Relaxed structures: P4/mmm TaRu(101) on Fm-3m Au(100)

6 cells of TaRu(101) on 10 of Au(100), with [010] along [01-2]; the film is strained by +1.1% and +0.8% in the plane and −0.9% along its normal. The learned potential PET-MAD placed the film on the substrate, for up to three pairs of terminations. DFT then relaxed up to 6 Å on each side of the interface, with the rest of the substrate held and the rest of the film rigid, and the same atoms of each slab alone.

The interface (60 Au, 36 Ru and 36 Ta atoms), relaxed in r2SCAN+rVV10:
132
Lattice="2.9074 8.722 0 -8.722 2.9074 0 0 0 38.4" pbc="T T F"
Au -1.451 1.448 7.261
Au -7.266 4.355 7.261
Au -4.358 4.355 7.261
Au -1.451 4.355 7.261
Au -7.266 7.262 7.261
Au -4.358 7.262 7.261
Au -1.451 7.262 7.261
Au 1.456 7.262 7.261
Au -4.358 10.17 7.261
Au -1.451 10.17 7.261
Au -5.814 2.9 9.297
Au -2.906 2.9 9.297
Au 0.001 2.9 9.297
Au -5.814 5.807 9.297
Au -2.906 5.807 9.297
Au 0.001 5.807 9.297
Au -5.814 8.715 9.297
Au -2.906 8.715 9.297
Au 0.001 8.715 9.297
Au -5.814 11.622 9.297
Au -4.354 1.457 11.365
Au -1.447 1.457 11.365
Au -7.262 4.364 11.365
Au -4.354 4.364 11.365
Au -1.447 4.364 11.365
Au -7.262 7.271 11.365
Au -4.354 7.271 11.365
Au -1.447 7.271 11.365
Au 1.46 7.271 11.365
Au -4.354 10.179 11.365
Au -0.006 0.044 13.448
Au -5.794 2.952 13.44
Au -5.806 5.811 13.446
Au -2.911 5.768 13.431
Au 0.022 5.781 13.445
Au -5.812 8.746 13.416
Au -2.897 8.731 13.384
Au 0.012 8.714 13.42
Au -2.897 2.911 13.46
Au 0.006 2.91 13.461
Au -4.299 7.338 15.423
Au -1.498 10.118 15.444
Au -1.491 7.138 15.457
Au 1.459 7.279 15.453
Au -4.323 10.304 15.476
Au -1.548 1.49 15.615
Au -1.363 4.285 15.572
Au -7.329 4.43 15.553
Au -4.341 4.367 15.618
Au -7.143 7.238 15.581
Au -2.928 8.731 17.54
Au -0.157 8.362 17.552
Au -5.695 9.098 17.583
Au -3.275 2.535 17.706
Au -6.073 3.263 17.709
Au -2.592 5.47 17.736
Au 0.278 5.642 17.702
Au -5.387 6.207 17.686
Au -0.267 0.175 17.752
Au 0.085 2.899 17.8
Ta -2.006 3.662 19.848
Ta -6.587 5.066 19.849
Ta -1.19 6.621 19.849
Ta -4.503 10.821 19.845
Ta -5.479 7.919 19.935
Ta -0.186 9.535 19.923
Ru 1.45 7.299 20.034
Ru -4.78 2.913 20.117
Ru -3.899 5.836 20.116
Ru -0.5 1.491 20.194
Ru 0.548 4.363 20.188
Ru -2.865 8.726 20.209
Ru -2.638 2.241 22.107
Ru -7.004 3.616 22.056
Ru -1.689 5.142 22.053
Ru -6.045 6.521 22.109
Ru -0.669 8.019 22.088
Ru -5.105 9.461 22.082
Ta -4.281 4.364 22.196
Ta 1.046 5.818 22.224
Ta 2.023 8.684 22.227
Ta -2.319 10.182 22.246
Ta 0.096 2.885 22.285
Ta -3.298 7.254 22.26
Ta -1.689 3.516 24.37
Ta -6.035 4.944 24.367
Ta -0.703 6.417 24.366
Ta -5.08 7.853 24.363
Ta 0.266 9.328 24.369
Ta -4.105 10.753 24.361
Ru 0.088 1.283 24.59
Ru -4.295 2.767 24.591
Ru 1.04 4.202 24.589
Ru -3.311 5.667 24.599
Ru 2.011 7.109 24.603
Ru -2.337 8.573 24.584
Ru -2.085 2.02 26.69
Ta 0.58 2.747 26.69
Ru -6.446 3.474 26.69
Ta -3.781 4.2 26.69
Ru -1.116 4.927 26.69
Ta 1.549 5.654 26.69
Ru -5.477 6.381 26.69
Ta -2.812 7.108 26.69
Ru -0.147 7.835 26.69
Ta 2.518 8.561 26.69
Ru -4.508 9.288 26.69
Ta -1.843 10.015 26.69
Ru 0.152 1.275 28.93
Ru -4.209 2.729 28.93
Ru 1.121 4.183 28.93
Ru -3.24 5.636 28.93
Ru 2.09 7.09 28.93
Ru -2.271 8.544 28.93
Ta -1.552 3.46 28.96
Ta -5.913 4.914 28.96
Ta -0.583 6.367 28.96
Ta -4.944 7.821 28.96
Ta 0.386 9.275 28.96
Ta -3.975 10.728 28.96
Ru -2.026 2.001 30.978
Ru -6.387 3.455 30.978
Ru -1.057 4.909 30.978
Ru -5.418 6.362 30.978
Ru -0.088 7.816 30.978
Ru -4.449 9.27 30.978
Ta 0.626 2.737 31.172
Ta -3.735 4.191 31.172
Ta 1.595 5.644 31.172
Ta -2.766 7.098 31.172
Ta 2.564 8.552 31.172
Ta -1.797 10.005 31.172

The strained slab of P4/mmm TaRu(101) alone (36 Ru and 36 Ta atoms), relaxed in r2SCAN+rVV10:
72
Lattice="2.9074 8.722 0 -8.722 2.9074 0 0 0 25.6" pbc="T T F"
Ta -2.114 3.648 7.196
Ta -6.475 5.1 7.196
Ta -1.145 6.554 7.196
Ta -5.506 8.008 7.196
Ta -0.176 9.462 7.196
Ta -4.537 10.915 7.196
Ru -0.449 1.477 7.388
Ru -4.81 2.93 7.388
Ru 0.52 4.384 7.388
Ru -3.841 5.838 7.388
Ru 1.489 7.291 7.388
Ru -2.872 8.745 7.388
Ru -2.638 2.209 9.329
Ru -7 3.662 9.328
Ru -1.669 5.116 9.329
Ru -6.031 6.569 9.329
Ru -0.7 8.024 9.329
Ru -5.062 9.476 9.329
Ta 0.083 2.914 9.457
Ta -4.278 4.368 9.458
Ta 1.052 5.821 9.457
Ta -3.308 7.275 9.458
Ta 2.022 8.729 9.457
Ta -2.34 10.183 9.458
Ta -1.656 3.497 11.631
Ta -6.017 4.951 11.631
Ta -0.687 6.404 11.631
Ta -5.047 7.858 11.631
Ta 0.283 9.311 11.631
Ta -4.078 10.766 11.631
Ru 0.095 1.299 11.828
Ru -4.266 2.753 11.829
Ru 1.063 4.207 11.828
Ru -3.297 5.66 11.829
Ru 2.033 7.114 11.829
Ru -2.328 8.568 11.828
Ru -2.053 2.016 13.934
Ta 0.612 2.743 13.934
Ru -6.414 3.47 13.934
Ta -3.749 4.196 13.934
Ru -1.084 4.923 13.934
Ta 1.581 5.65 13.934
Ru -5.445 6.377 13.934
Ta -2.78 7.104 13.934
Ru -0.115 7.831 13.934
Ta 2.55 8.557 13.934
Ru -4.476 9.284 13.934
Ta -1.811 10.011 13.934
Ru 0.184 1.271 16.173
Ru -4.177 2.725 16.173
Ta -1.521 3.456 16.203
Ru 1.153 4.179 16.173
Ta -5.882 4.91 16.203
Ru -3.208 5.632 16.173
Ta -0.552 6.364 16.203
Ru 2.122 7.086 16.173
Ta -4.913 7.817 16.203
Ru -2.239 8.54 16.173
Ta 0.417 9.271 16.203
Ta -3.944 10.725 16.203
Ru -1.995 1.998 18.221
Ru -6.356 3.451 18.221
Ru -1.026 4.905 18.221
Ru -5.387 6.359 18.221
Ru -0.057 7.812 18.221
Ru -4.418 9.266 18.221
Ta 0.658 2.733 18.415
Ta -3.704 4.187 18.415
Ta 1.627 5.64 18.415
Ta -2.734 7.094 18.415
Ta 2.596 8.548 18.415
Ta -1.765 10.001 18.415
